Relaxed structures: Ba2Pt

In Ba2Pt, every Pt atom was replaced by Ag or Au. Each began in the structure of Ba2Pt, and the atoms and the lattice relaxed within its symmetry.

Ba2Ag (R-3m), relaxed in PBEsol (doubtful: two programs disagree under PBEsol):
{"group": "R-3m", "cell": {"a": 4.773, "c": 21.942}, "sites": [["Ag", "3a", 0, 0, 0], ["Ba", "6c", 0, 0, 0.2529]]}

Ba2Au (R-3m), relaxed in PBEsol:
{"group": "R-3m", "cell": {"a": 4.686, "c": 22.143}, "sites": [["Au", "3a", 0, 0, 0], ["Ba", "6c", 0, 0, 0.2558]]}

Ba2Au (R-3m), held on the lattice of Ba2Pt, relaxed in r2SCAN:
{"group": "R-3m", "cell": {"a": 4.589, "c": 22.701}, "sites": [["Au", "3a", 0, 0, 0], ["Ba", "6c", 0, 0, 0.2528]]}

Ba2Au (R-3m), held on the lattice of Ba2Pt, relaxed in PBEsol:
{"group": "R-3m", "cell": {"a": 4.516, "c": 21.697}, "sites": [["Au", "3a", 0, 0, 0], ["Ba", "6c", 0, 0, 0.2517]]}
